Relaxed structures from a DFT study of C on P's site in InP (F-43m)

They can include metastable forms and reference structures, such as a clean host or a free molecule. Learned potentials proposed many of the starting structures, and made any amorphous part.

A periodic cell (CIn128P127, charge -1), relaxed in HSE06:
256
Lattice="-11.8044 11.8044 11.8044 11.8044 -11.8044 11.8044 11.8044 11.8044 -11.8044" pbc="T T T"
P 10.327 10.331 -7.38
P 7.379 13.279 -7.38
In 8.852 8.854 -5.904
In 5.902 11.804 -5.904
P 19.181 4.425 -4.427
P 4.426 7.378 -4.427
P 10.328 7.378 -4.427
P 7.383 10.335 -4.425
P 4.426 13.28 -4.427
In 5.904 8.856 -2.95
In 11.804 8.855 -2.95
In 8.865 11.817 -2.953
In 5.903 14.756 -2.95
In 5.902 2.952 -2.949
In 8.852 5.902 -2.949
In 14.752 5.901 -2.949
In 2.95 11.804 -2.949
In 2.949 17.704 -2.949
P 1.473 1.474 -1.474
P 7.379 1.477 -1.474
P 4.426 4.427 -1.474
P 10.327 4.425 -1.474
P 16.231 4.425 -1.476
P 1.475 7.378 -1.474
P 7.377 7.378 -1.474
P 13.273 7.376 -1.469
P 4.426 10.328 -1.474
P 10.33 10.331 -1.473
P 1.473 13.279 -1.474
P 7.379 13.281 -1.473
P 4.424 16.225 -1.469
In 5.9 0.013 0.013
In 11.803 0.001 0
In 14.754 2.945 -0.001
In 20.651 2.942 -0.007
In 2.949 2.952 0.006
In 8.846 2.958 0.009
In 0 5.901 0.006
In 5.895 5.909 0.01
In 11.791 5.904 0.013
In 2.957 8.847 0.01
In 8.852 8.855 0.006
In 0.006 11.798 0.01
In 5.903 11.804 0.006
In 2.952 14.743 0.013
P 1.473 -1.473 1.474
P 7.379 -1.473 1.477
P 4.432 1.496 1.495
P 10.326 1.478 1.477
P 16.236 1.456 1.455
P 22.13 1.474 1.473
P 1.478 4.43 1.481
P 7.371 4.433 1.485
P 13.277 4.425 1.477
P -1.456 7.384 1.495
P 4.426 7.378 1.491
P 10.308 7.372 1.495
P 1.481 10.323 1.485
P 7.374 10.326 1.481
P -1.474 13.278 1.478
P 4.42 13.26 1.495
P 1.473 16.229 1.477
In 14.754 -0.001 2.945
In 20.651 -0.006 2.941
In 17.705 2.939 2.938
In -0.013 20.657 2.938
In 5.902 -2.949 2.952
In 2.949 0.006 2.952
In 8.846 0.01 2.957
In -0.001 2.951 2.951
In 5.888 2.994 2.993
In 11.794 2.958 2.957
In -2.946 5.901 2.952
In 2.947 5.899 2.979
In 8.81 5.916 2.993
In 14.753 5.902 2.952
In 0.042 8.84 2.993
In 5.905 8.856 2.979
In 11.798 8.855 2.952
In -2.942 11.798 2.957
In 2.964 11.762 2.993
In 8.853 11.805 2.95
In 0.006 14.746 2.957
In 5.903 14.749 2.952
In 2.95 17.705 2.952
P 13.28 -4.427 4.424
P 19.181 -4.426 4.424
P 4.426 -1.473 4.427
P 10.327 -1.473 4.424
P 16.231 -1.476 4.424
P 1.478 1.481 4.429
P 7.371 1.486 4.433
P 13.277 1.477 4.424
P -1.471 4.43 4.429
P 10.318 4.433 4.433
P 16.233 4.42 4.42
P -4.425 7.378 4.427
P 13.277 7.378 4.427
P -1.466 10.323 4.433
P 10.323 10.326 4.429
P -4.425 13.279 4.424
P 1.481 13.27 4.433
P 7.374 13.275 4.429
P -1.475 16.229 4.424
P 4.426 16.229 4.427
P 1.469 19.185 4.42
P 4.442 4.483 4.483
P 1.531 7.394 4.483
P 7.321 7.362 4.483
P 4.41 10.273 4.483
In 2.948 -2.95 5.899
In 8.852 -2.949 5.901
In 14.752 -2.948 5.901
In 0 0.006 5.901
In 5.895 0.011 5.909
In 11.791 0.013 5.903
In -2.946 2.952 5.901
In 2.947 2.98 5.899
In 8.81 2.994 5.916
In 14.753 2.952 5.901
In 0.028 5.899 5.899
In 11.793 5.909 5.908
In -2.941 8.847 5.909
In 8.824 8.856 5.899
In -5.901 11.804 5.901
In 0.042 11.762 5.916
In 5.905 11.776 5.899
In 11.798 11.804 5.901
In -2.939 14.743 5.903
In 2.957 14.745 5.908
In 8.852 14.75 5.901
In -5.9 17.704 5.901
In 0 17.705 5.901
In 5.707 6.097 6.097
In 3.146 8.658 6.097
P 4.426 -4.426 7.378
P 10.328 -4.426 7.378
P 1.475 -1.473 7.378
P 7.377 -1.473 7.377
P 13.273 -1.469 7.375
P -1.456 1.496 7.383
P 4.426 1.491 7.378
P 10.308 1.496 7.372
P -4.425 4.427 7.378
P 13.277 4.427 7.377
P 1.531 4.483 7.394
P 7.321 4.483 7.362
P -7.378 7.378 7.378
P -1.461 7.378 7.378
C 4.426 7.378 7.378
P 10.313 7.378 7.378
P -4.425 10.328 7.377
P 1.531 10.272 7.361
P 7.321 10.273 7.394
P 13.277 10.328 7.378
P -7.378 13.28 7.377
P -1.456 13.26 7.372
P 4.426 13.265 7.378
P 10.308 13.26 7.383
P -4.421 16.225 7.375
P 1.476 16.229 7.377
In 3.146 6.097 8.658
In 5.707 8.659 8.658
In 2.957 0.011 8.847
In 0.042 2.994 8.84
In -2.941 5.909 8.847
In 11.793 8.847 8.847
In 8.81 11.762 8.839
In 5.895 14.745 8.847
In 8.852 -5.904 8.854
In 14.752 -5.905 8.854
In 11.804 -2.95 8.855
In 5.904 -2.95 8.856
In 8.852 0.006 8.854
In 5.905 2.98 8.856
In 11.798 2.952 8.854
In 8.824 5.899 8.856
In -5.902 8.856 8.856
In 0.028 8.856 8.856
In -8.856 11.804 8.854
In -2.946 11.804 8.854
In 2.947 11.776 8.856
In 0 14.749 8.854
P 10.327 -7.38 10.331
P 7.383 -4.424 10.335
P 4.426 -1.473 10.328
P 10.33 -1.473 10.331
P 1.481 1.486 10.323
P 7.374 1.481 10.326
P -1.466 4.433 10.323
P 10.323 4.43 10.326
P 4.41 4.483 10.272
P -4.425 7.378 10.328
P 1.531 7.362 10.272
P 7.321 7.394 10.272
P 13.277 7.378 10.328
P -7.376 10.335 10.335
P -1.471 10.326 10.326
P 4.442 10.273 10.272
P 10.318 10.323 10.323
P 1.478 13.275 10.326
P 7.371 13.27 10.322
In 5.902 -5.904 11.804
In 8.865 -2.952 11.817
In 2.95 -2.949 11.803
In 0.006 0.01 11.798
In 5.903 0.006 11.803
In -2.942 2.958 11.798
In 2.964 2.994 11.762
In 8.853 2.951 11.805
In -5.901 5.902 11.804
In 0.042 5.916 11.762
In 5.905 5.899 11.776
In 11.798 5.901 11.803
In 8.81 8.84 11.762
In -8.856 8.854 11.804
In -2.946 8.855 11.803
In 2.947 8.857 11.776
In 5.888 11.762 11.762
In 11.794 11.798 11.798
P 7.379 -7.38 13.278
P 4.426 -4.426 13.28
P 1.473 -1.473 13.278
P 7.379 -1.473 13.281
P -1.474 1.478 13.278
P 4.42 1.496 13.26
P -4.425 4.425 13.278
P 1.481 4.433 13.27
P 7.374 4.43 13.274
P -7.378 7.378 13.28
P -1.456 7.372 13.26
P 4.426 7.378 13.264
P 10.308 7.384 13.26
P 1.478 10.326 13.274
P 7.371 10.323 13.27
In 2.952 0.013 14.742
In 0.006 2.958 14.746
In 5.903 2.952 14.749
In -2.939 5.904 14.743
In 2.957 5.909 14.745
In 8.852 5.901 14.749
In 5.895 8.847 14.745
In 0 8.855 14.749
In 5.903 -2.95 14.756
P 4.424 -1.469 16.224
P 1.473 1.477 16.229
P -1.475 4.425 16.229
P 4.426 4.427 16.229
P -4.421 7.376 16.224
In 5.902 -5.905 17.704
In 2.95 -2.948 17.704
In 2.95 2.952 17.704
In -5.9 5.901 17.704
In 0 5.902 17.704
P 1.469 4.421 19.184
In -0.013 2.939 20.656

A periodic cell (CIn128P127, charge -1), relaxed in DD-r2SCAN (10.3% exact exchange):
256
Lattice="-11.784 11.784 11.784 11.784 -11.784 11.784 11.784 11.784 -11.784" pbc="T T T"
P 10.309 10.313 -7.367
P 7.367 13.256 -7.367
In 8.837 8.839 -5.894
In 14.727 8.839 -5.895
In 5.892 11.783 -5.894
In 5.892 17.673 -5.894
P 13.257 4.417 -4.419
P 19.148 4.417 -4.418
P 4.418 7.365 -4.419
P 10.31 7.365 -4.419
P 7.371 10.317 -4.416
P 4.418 13.257 -4.419
In 5.892 2.947 -2.944
In 2.943 5.889 -2.945
In 8.837 5.891 -2.944
In 14.727 5.891 -2.943
In 5.894 8.841 -2.945
In 11.784 8.84 -2.945
In 2.945 11.783 -2.944
In 8.85 11.797 -2.947
In 5.893 14.731 -2.945
In 2.945 17.673 -2.943
P 1.47 1.472 -1.47
P 7.367 1.474 -1.471
P 4.419 4.419 -1.471
P 10.309 4.417 -1.471
P 16.203 4.417 -1.473
P 1.473 7.365 -1.471
P 7.364 7.365 -1.471
P 13.25 7.363 -1.466
P 4.418 10.31 -1.471
P 10.312 10.313 -1.47
P 1.47 13.256 -1.471
P 7.366 13.258 -1.47
P 4.416 16.196 -1.466
In 5.89 0.013 0.013
In 11.783 0 0.001
In 2.944 2.947 0.006
In 14.728 2.94 0
In 20.615 2.936 -0.006
In 8.831 2.952 0.01
In 0 5.891 0.006
In 5.885 5.898 0.011
In 11.771 5.893 0.013
In 2.952 8.832 0.011
In 8.837 8.839 0.006
In 0.006 11.778 0.01
In 5.893 11.783 0.006
In 2.947 14.717 0.013
P 1.47 -1.471 1.472
P 7.367 -1.471 1.475
P 4.424 1.493 1.493
P 10.309 1.475 1.475
P 16.208 1.453 1.453
P 22.092 1.471 1.471
P 1.475 4.422 1.479
P 7.359 4.425 1.483
P 13.254 4.417 1.475
P -1.454 7.371 1.493
P 4.418 7.365 1.488
P 10.29 7.359 1.493
P 1.478 10.305 1.483
P 7.362 10.308 1.479
P 4.413 13.237 1.493
P -1.472 13.255 1.475
P 1.47 16.201 1.475
In 5.892 -2.944 2.947
In 2.944 0.006 2.947
In 14.728 -0.001 2.94
In 20.615 -0.006 2.937
In -0.001 2.946 2.946
In 17.674 2.933 2.933
In -2.941 5.891 2.947
In 14.728 5.891 2.947
In 11.777 8.839 2.947
In 8.838 11.784 2.946
In 5.893 14.724 2.947
In 2.945 17.674 2.947
In -0.013 20.621 2.933
In 8.831 0.009 2.952
In 5.878 2.988 2.989
In 11.774 2.952 2.952
In 2.942 5.889 2.974
In 8.795 5.905 2.989
In 0.042 8.824 2.989
In 5.894 8.841 2.974
In 2.959 11.742 2.989
In -2.937 11.778 2.952
In 0.006 14.72 2.952
P 13.257 -4.419 4.417
P 19.148 -4.419 4.417
P 4.419 -1.471 4.42
P 10.309 -1.471 4.417
P 16.203 -1.474 4.417
P 1.475 1.478 4.422
P 7.359 1.482 4.425
P 13.254 1.474 4.417
P -1.468 4.422 4.422
P 10.301 4.425 4.425
P 16.205 4.412 4.413
P -4.418 7.365 4.42
P 13.254 7.365 4.42
P -1.464 10.305 4.425
P 10.305 10.308 4.422
P 1.478 13.247 4.425
P -4.418 13.256 4.417
P 7.362 13.252 4.422
P -1.472 16.201 4.417
P 4.418 16.201 4.42
P 1.466 19.151 4.413
P 4.435 4.475 4.475
P 7.308 7.349 4.475
P 1.528 7.381 4.475
P 4.402 10.255 4.475
In 8.837 -2.944 5.891
In 14.727 -2.943 5.891
In 0 0.006 5.891
In 5.885 0.01 5.899
In 11.771 0.013 5.894
In -2.941 2.947 5.891
In 14.728 2.947 5.891
In 2.942 2.974 5.889
In 8.795 2.988 5.906
In 0.027 5.889 5.889
In 11.773 5.898 5.899
In -2.936 8.832 5.899
In 8.809 8.841 5.889
In 0.042 11.742 5.906
In -5.891 11.783 5.891
In 5.894 11.756 5.889
In 11.777 11.783 5.891
In -2.934 14.717 5.894
In 2.952 14.72 5.899
In 8.837 14.724 5.891
In -5.89 17.673 5.891
In 0 17.674 5.891
In 5.698 6.086 6.086
In 3.139 8.644 6.086
P 7.308 4.475 7.349
P 1.529 10.255 7.349
P 4.418 -4.419 7.365
P 10.31 -4.419 7.365
P 1.473 -1.471 7.366
P 7.364 -1.471 7.365
P 13.25 -1.467 7.363
P -1.454 1.493 7.371
P 4.418 1.488 7.365
P 10.29 1.493 7.359
P -4.418 4.419 7.366
P 13.254 4.419 7.365
P 1.529 4.475 7.382
P -7.366 7.365 7.365
P -1.458 7.365 7.365
C 4.418 7.365 7.365
P 10.295 7.365 7.365
P -4.418 10.31 7.365
P 7.308 10.255 7.382
P 13.254 10.31 7.366
P -1.454 13.237 7.359
P 4.418 13.242 7.365
P 10.29 13.237 7.371
P -7.366 13.257 7.365
P -4.413 16.196 7.363
In 3.139 6.086 8.645
In 5.698 8.644 8.645
In 8.837 -5.894 8.839
In 5.894 -2.945 8.841
In 11.784 -2.945 8.84
In 2.952 0.01 8.832
In 8.837 0.006 8.839
In 11.777 2.947 8.839
In 0.042 2.988 8.825
In 5.894 2.974 8.841
In -2.936 5.898 8.832
In 8.809 5.889 8.841
In -5.892 8.841 8.841
In 0.027 8.841 8.841
In 11.773 8.832 8.832
In 8.795 11.742 8.825
In -8.84 11.783 8.839
In -2.941 11.783 8.839
In 2.942 11.756 8.841
In 0 14.724 8.839
In 5.885 14.72 8.832
P 10.309 -7.367 10.314
P 7.371 -4.417 10.318
P 4.418 -1.471 10.311
P 10.312 -1.471 10.313
P 1.478 1.482 10.305
P 7.362 1.478 10.308
P -1.464 4.425 10.305
P 10.305 4.422 10.308
P 4.402 4.475 10.255
P 1.529 7.349 10.255
P -4.418 7.365 10.311
P 7.308 7.381 10.255
P 13.254 7.365 10.311
P -7.363 10.317 10.318
P -1.468 10.308 10.309
P 4.435 10.255 10.255
P 10.301 10.305 10.305
P 7.359 13.247 10.305
P 1.475 13.252 10.309
In 2.959 2.988 11.742
In 0.042 5.905 11.742
In 8.795 8.824 11.742
In 5.878 11.742 11.742
In 5.892 -5.894 11.784
In 2.945 -2.944 11.784
In 8.85 -2.947 11.797
In 0.006 0.009 11.778
In 5.893 0.006 11.784
In 8.838 2.946 11.785
In -2.937 2.952 11.778
In -5.891 5.891 11.784
In 5.894 5.889 11.756
In 11.777 5.891 11.783
In -8.84 8.839 11.784
In -2.941 8.839 11.783
In 2.942 8.841 11.756
In 11.774 11.778 11.778
P 4.413 1.493 13.237
P 1.478 4.425 13.248
P -1.454 7.359 13.237
P 4.418 7.365 13.242
P 10.29 7.371 13.237
P 7.359 10.305 13.248
P 7.367 -7.367 13.256
P 4.418 -4.419 13.257
P 1.47 -1.471 13.256
P 7.366 -1.471 13.259
P -1.472 1.475 13.255
P -4.418 4.417 13.256
P 7.362 4.422 13.252
P -7.366 7.365 13.257
P 1.475 10.308 13.252
In 5.893 -2.945 14.731
In 2.947 0.013 14.717
In 5.893 2.947 14.724
In 0.006 2.952 14.721
In -2.934 5.893 14.717
In 2.952 5.898 14.72
In 8.837 5.891 14.724
In 0 8.839 14.724
In 5.885 8.832 14.72
P 4.416 -1.467 16.197
P 1.47 1.474 16.201
P -1.472 4.417 16.201
P 4.418 4.419 16.201
P -4.413 7.363 16.197
In 2.945 -2.943 17.674
In 2.945 2.947 17.675
In -5.89 5.891 17.674
In 0 5.891 17.675
P 1.466 4.412 19.152
In -0.013 2.933 20.621

A periodic cell (CIn128P127, charge -1), relaxed in r2SCAN:
256
Lattice="-11.8135 11.8135 11.8135 11.8135 -11.8135 11.8135 11.8135 11.8135 -11.8135" pbc="T T T"
P 10.335 10.339 -7.385
P 7.385 13.289 -7.385
In 8.859 8.861 -5.908
In 14.763 8.861 -5.909
In 5.907 11.813 -5.908
In 5.907 17.717 -5.909
P 13.29 4.428 -4.43
P 19.196 4.428 -4.43
P 4.429 7.383 -4.43
P 10.336 7.383 -4.43
P 7.389 10.343 -4.428
P 4.429 13.29 -4.43
In 5.907 2.954 -2.951
In 2.95 5.904 -2.952
In 8.859 5.906 -2.951
In 14.764 5.906 -2.95
In 5.909 8.863 -2.952
In 11.814 8.862 -2.952
In 2.952 11.813 -2.951
In 8.873 11.826 -2.954
In 5.908 14.767 -2.952
In 2.952 17.717 -2.95
P 1.474 1.475 -1.474
P 7.385 1.478 -1.474
P 4.43 4.431 -1.474
P 10.335 4.428 -1.474
P 16.243 4.428 -1.477
P 1.477 7.384 -1.474
P 7.382 7.383 -1.474
P 13.283 7.381 -1.47
P 4.429 10.336 -1.474
P 10.338 10.339 -1.474
P 1.474 13.289 -1.474
P 7.385 13.292 -1.474
P 4.427 16.237 -1.47
In 5.905 0.013 0.013
In 11.812 0 0.001
In 14.765 2.947 0
In 20.667 2.944 -0.006
In 2.952 2.954 0.006
In 8.853 2.96 0.01
In 0 5.905 0.006
In 5.9 5.913 0.011
In 11.8 5.908 0.013
In 2.959 8.854 0.011
In 8.859 8.861 0.006
In 0.006 11.807 0.01
In 5.907 11.813 0.006
In 2.954 14.754 0.013
P 1.474 -1.475 1.476
P 7.385 -1.475 1.478
P 4.435 1.497 1.497
P 10.334 1.479 1.479
P 16.249 1.456 1.457
P 22.148 1.475 1.475
P 1.479 4.433 1.482
P 7.377 4.436 1.487
P 13.288 4.428 1.478
P -1.457 7.389 1.497
P 4.43 7.383 1.492
P 10.316 7.378 1.497
P 1.482 10.331 1.487
P 7.38 10.334 1.482
P -1.475 13.288 1.479
P 4.424 13.27 1.497
P 1.474 16.241 1.478
In 14.765 -0.001 2.948
In 20.667 -0.006 2.944
In 17.718 2.94 2.941
In -0.014 20.672 2.941
In 5.907 -2.952 2.954
In 2.952 0.006 2.954
In 8.853 0.01 2.96
In -0.001 2.953 2.953
In 5.893 2.996 2.996
In 11.803 2.96 2.96
In -2.948 5.905 2.954
In 2.95 5.904 2.982
In 8.817 5.92 2.996
In 14.764 5.906 2.954
In 0.042 8.846 2.996
In 5.909 8.863 2.982
In 11.807 8.861 2.954
In -2.944 11.807 2.96
In 2.966 11.771 2.996
In 8.86 11.814 2.953
In 0.006 14.757 2.96
In 5.907 14.761 2.954
In 2.952 17.718 2.954
P 13.29 -4.43 4.428
P 19.196 -4.43 4.428
P 4.43 -1.475 4.431
P 10.335 -1.475 4.428
P 16.243 -1.477 4.428
P 1.479 1.482 4.433
P 7.377 1.486 4.436
P 13.288 1.478 4.428
P -1.472 4.433 4.433
P 10.327 4.436 4.436
P 16.245 4.423 4.424
P -4.429 7.384 4.431
P 13.287 7.383 4.431
P -1.468 10.331 4.436
P 10.331 10.334 4.433
P -4.429 13.289 4.428
P 1.482 13.28 4.436
P 7.38 13.285 4.433
P -1.476 16.241 4.428
P 4.429 16.241 4.431
P 1.47 19.199 4.424
P 4.446 4.487 4.487
P 1.533 7.4 4.487
P 7.326 7.367 4.487
P 4.413 10.28 4.487
In 8.859 -2.952 5.906
In 14.763 -2.951 5.906
In 0 0.006 5.906
In 5.9 0.01 5.914
In 11.8 0.013 5.908
In -2.948 2.954 5.906
In 2.95 2.981 5.904
In 8.817 2.996 5.921
In 14.764 2.954 5.906
In 0.028 5.904 5.904
In 11.803 5.913 5.914
In -2.944 8.854 5.914
In 8.832 8.863 5.904
In -5.906 11.813 5.906
In 0.042 11.771 5.921
In 5.909 11.785 5.904
In 11.807 11.813 5.906
In -2.941 14.754 5.908
In 2.959 14.756 5.914
In 8.859 14.761 5.906
In -5.905 17.717 5.906
In 0 17.718 5.906
In 5.712 6.101 6.101
In 3.147 8.666 6.101
P 4.429 -4.43 7.384
P 10.336 -4.43 7.384
P 1.477 -1.475 7.384
P 7.382 -1.475 7.384
P 13.283 -1.47 7.382
P -1.457 1.497 7.39
P 4.429 1.492 7.384
P 10.316 1.497 7.378
P -4.429 4.431 7.384
P 13.287 4.431 7.384
P 1.533 4.487 7.4
P 7.326 4.487 7.367
P -7.384 7.383 7.384
P -1.462 7.383 7.384
C 4.43 7.384 7.384
P 10.321 7.383 7.384
P -4.429 10.336 7.383
P 1.533 10.28 7.367
P 7.326 10.28 7.4
P 13.287 10.336 7.384
P -7.384 13.29 7.384
P -1.457 13.27 7.378
P 4.43 13.275 7.384
P 10.316 13.27 7.39
P -4.424 16.237 7.381
In 3.147 6.101 8.666
In 5.712 8.666 8.666
In 0.042 2.996 8.847
In 8.817 11.771 8.847
In 8.859 -5.909 8.861
In 5.909 -2.953 8.863
In 11.814 -2.953 8.862
In 2.959 0.01 8.854
In 8.859 0.006 8.862
In 5.909 2.981 8.864
In 11.807 2.954 8.862
In -2.944 5.913 8.854
In 8.832 5.904 8.864
In -5.906 8.863 8.863
In 0.028 8.863 8.864
In 11.803 8.854 8.854
In -8.863 11.813 8.861
In -2.948 11.813 8.862
In 2.95 11.785 8.864
In 0 14.761 8.862
In 5.9 14.756 8.854
P 10.335 -7.386 10.339
P 7.389 -4.428 10.344
P 4.429 -1.475 10.337
P 10.338 -1.475 10.339
P 1.482 1.486 10.331
P 7.38 1.482 10.334
P -1.468 4.436 10.331
P 10.331 4.433 10.334
P 4.413 4.487 10.281
P -4.429 7.383 10.337
P 1.533 7.367 10.28
P 7.326 7.4 10.281
P 13.287 7.384 10.337
P -7.382 10.343 10.344
P -1.472 10.334 10.334
P 4.446 10.28 10.281
P 10.327 10.331 10.331
P 1.479 13.285 10.334
P 7.377 13.28 10.331
In 5.907 -5.909 11.813
In 2.952 -2.952 11.813
In 8.872 -2.955 11.827
In 0.006 0.01 11.808
In 5.907 0.006 11.813
In -2.944 2.96 11.808
In 2.966 2.996 11.771
In 8.86 2.953 11.814
In -5.906 5.906 11.813
In 0.042 5.92 11.771
In 5.909 5.904 11.786
In 11.807 5.906 11.813
In 8.817 8.846 11.771
In -8.863 8.861 11.813
In -2.948 8.861 11.813
In 2.95 8.863 11.786
In 5.893 11.771 11.771
In 11.803 11.807 11.808
P 7.385 -7.386 13.289
P 4.429 -4.43 13.291
P 1.474 -1.475 13.289
P 7.385 -1.475 13.292
P -1.475 1.479 13.288
P 4.424 1.497 13.27
P -4.429 4.428 13.289
P 1.482 4.436 13.281
P 7.38 4.433 13.285
P -7.384 7.383 13.291
P -1.457 7.378 13.27
P 4.43 7.383 13.275
P 10.316 7.389 13.27
P 1.479 10.334 13.285
P 7.377 10.331 13.281
In 5.908 -2.953 14.768
In 2.954 0.013 14.754
In 0.006 2.96 14.758
In 5.907 2.954 14.761
In -2.941 5.908 14.754
In 2.959 5.913 14.757
In 8.859 5.906 14.761
In 0 8.861 14.761
In 5.9 8.854 14.757
P 4.427 -1.47 16.237
P 1.474 1.478 16.242
P -1.476 4.428 16.242
P 4.429 4.431 16.242
P -4.424 7.381 16.237
In 2.952 -2.951 17.718
In 2.952 2.954 17.719
In -5.905 5.906 17.718
In 0 5.906 17.719
P 1.47 4.424 19.2
In -0.014 2.94 20.673
